Relaxed point defects in LaGa2 (P6/mmm)

Each is one defect in a periodic cell, named by the atoms that it adds and removes. Nearby atoms may have rearranged, and its site needn't be the most stable one. Unless it was free, the lattice is the bulk crystal's, which may come from another functional.

One La vacancy (Ga32La15), relaxed in r2SCAN:
47
Lattice="8.5919 7.4408 0 0 -7.4408 8.9792 17.1837 -14.8815 17.9584" pbc="T T T"
Ga 2.151 -1.242 2.34
Ga 8.592 4.972 2.254
La 2.162 -3.72 4.49
La 4.296 0 4.49
La 8.592 0 4.502
Ga 6.441 -1.242 6.639
Ga 10.743 -1.242 6.639
Ga 10.743 1.242 6.639
Ga 8.592 -2.469 6.725
Ga 4.292 -4.965 6.779
Ga 4.3 -2.476 6.779
La 4.284 -7.441 8.979
La 8.592 -7.441 8.979
La 6.443 -3.716 8.979
La 10.74 -3.716 8.979
Ga 6.446 -8.681 11.21
Ga 10.737 -8.681 11.21
Ga 6.446 -6.201 11.21
Ga 10.737 -6.201 11.21
Ga 12.892 -4.965 11.18
Ga 8.592 -4.949 11.225
Ga 12.884 -2.476 11.18
Ga 17.184 -2.492 11.225
La 6.43 -11.161 13.469
La 10.753 -11.161 13.469
La 12.888 -7.441 13.469
Ga 8.592 -12.39 15.712
Ga 17.184 -9.932 15.712
Ga 15.038 -8.681 15.728
Ga 19.329 -8.681 15.728
Ga 15.038 -6.201 15.728
Ga 19.329 -6.201 15.728
Ga 12.892 -12.406 15.758
Ga 12.884 -9.917 15.758
La 12.9 -14.882 17.958
La 15.035 -11.165 17.958
La 19.332 -11.165 17.958
Ga 17.184 -12.413 20.212
Ga 21.475 -12.406 20.159
Ga 21.484 -9.917 20.159
Ga 15.033 -16.124 20.299
Ga 15.033 -13.639 20.299
Ga 19.334 -13.639 20.299
La 15.022 -18.602 22.448
La 17.184 -14.882 22.435
Ga 23.625 -13.639 24.597
Ga 17.184 -19.853 24.684

One Ga vacancy (Ga31La16), relaxed in r2SCAN:
47
Lattice="8.5919 7.4408 0 0 -7.4408 8.9792 17.1837 -14.8815 17.9584" pbc="T T T"
Ga 2.163 -1.242 2.245
Ga 8.592 4.953 2.245
La 2.152 -3.721 4.492
La 8.592 -0.001 4.49
Ga 4.296 -4.958 6.734
Ga 4.296 -2.48 6.734
Ga 8.592 -2.481 6.741
Ga 6.447 -1.244 6.728
Ga 10.737 -1.244 6.728
Ga 10.736 1.243 6.753
La 6.44 -3.721 8.977
La 10.744 -3.721 8.977
La 12.888 0 8.977
Ga 6.452 -8.664 11.224
Ga 10.731 -8.664 11.224
Ga 6.438 -6.186 11.224
Ga 10.745 -6.186 11.224
Ga 8.592 -4.962 11.224
Ga 12.903 -4.982 11.224
Ga 12.894 -2.486 11.224
Ga 17.184 -2.487 11.224
La 15.044 -3.729 13.426
La 19.323 -3.729 13.426
La 12.888 -7.441 13.471
Ga 8.592 -12.402 15.717
Ga 12.888 -12.399 15.714
Ga 12.888 -9.92 15.714
Ga 17.184 -9.922 15.707
Ga 15.038 -8.685 15.72
Ga 19.329 -8.685 15.72
Ga 15.039 -6.198 15.695
Ga 19.328 -6.198 15.695
La 17.184 -14.865 18.01
La 15.044 -11.17 18.001
La 19.323 -11.17 18.001
La 17.184 -7.442 17.958
La 21.48 -7.441 17.956
Ga 15.021 -16.124 20.203
Ga 15.072 -13.631 20.203
Ga 19.296 -13.631 20.203
Ga 21.465 -12.423 20.203
Ga 21.473 -9.926 20.203
La 17.184 -14.865 22.397
La 15.032 -18.603 22.45
La 21.48 -14.882 22.45
Ga 17.184 -19.843 24.689
Ga 23.631 -13.639 24.712
